Sr2SnI6 (C2/m)

The starting structure is a guess, made by putting other elements into another crystal's structure, and relaxing or resizing it with learned potentials.

Method
HSE06+D3: hybrid DFT (VASP), gave the structure
r2SCAN+D3(BJ): meta-GGA DFT (our DFT code), relaxed for itself
SevenNet-l3i5+D3(BJ): machine-learned potential, relaxed for itself

Computing times, on virtual CPUs of a shared AMD EPYC server
Method | k-points | One run
HSE06+D3 (VASP) | 3×2×3 | not given
r2SCAN+D3(BJ) (our DFT code) | 5×3×5 | 2.1 min on 1 CPU
r2SCAN+rVV10 (VASP) | 5×3×5 | not given
HLE17 (VASP) | 5×3×5 | not given
HISS+SOC (our DFT code) | 3×2×3 | 6.5 min on 6 CPUs
SevenNet-l3i5+D3(BJ) | n/a | under 1 s on 1 CPU
One run is the wall time to compute the 9-atom cell from scratch, at fixed geometry with those k-points, plus any analysis of its bands, orbitals and charges, which differs between methods. Semilocal runs correct the energies, forces and stresses of HSE06+D3 (VASP) and HISS+SOC (our DFT code) for a coarse k-mesh, and a single run's time leaves them out.

Spin-orbit coupling is left out of the properties listed below, though the crystal holds I. The formation energy's elemental references include the I2 molecule. HSE06+D3 (VASP): In tests on layered crystals, this functional mostly had a layer's own lattice within 1%, but put the layers 2 to 3% too far apart. The HSE06+D3 k-mesh is coarse, which can put its gap about 0.05 eV off.

Structure
The crystal is monoclinic (C2/m). Its primitive cell in extended XYZ format, in Å:
9
Lattice="0 4.712 0 1.6136 0 -8.8859 -9.8676 -2.356 -0.21" pbc="T T T"
Sr -2.738 2.356 -2.991
Sr -5.516 0 -6.105
Sn 0 0 0
I -5.147 2.356 -8.357
I -3.107 0 -0.739
I -5.917 2.356 -3.858
I -2.337 0 -5.238
I 1.18 2.356 -6.743
I -9.434 0 -2.353

Properties
Band gap (eV): HSE06+D3 gives 3.05, r2SCAN+D3(BJ) gives 2.64
Formation energy (eV/atom): r2SCAN+D3(BJ) gives −1.725, SevenNet-l3i5+D3(BJ) gives −1.609
Volume per atom (Å³): HSE06+D3 gives 46.08, r2SCAN+D3(BJ) gives 44.46, SevenNet-l3i5+D3(BJ) gives 43.11
Bulk modulus (GPa): SevenNet-l3i5+D3(BJ) gives 12
Harmonic-mean electron mass (m_e): HSE06+D3 gives 0.662
Harmonic-mean hole mass (m_e): HSE06+D3 gives 1.15, r2SCAN+D3(BJ) gives 1.06

In HSE06+D3 the gap is indirect. HLE17 in the program VASP disagrees on the harmonic-mean hole mass, giving 1.73 m_e.

Stability
At 0 K, rVV10 in our DFT code finds no imaginary vibration at the zone centre.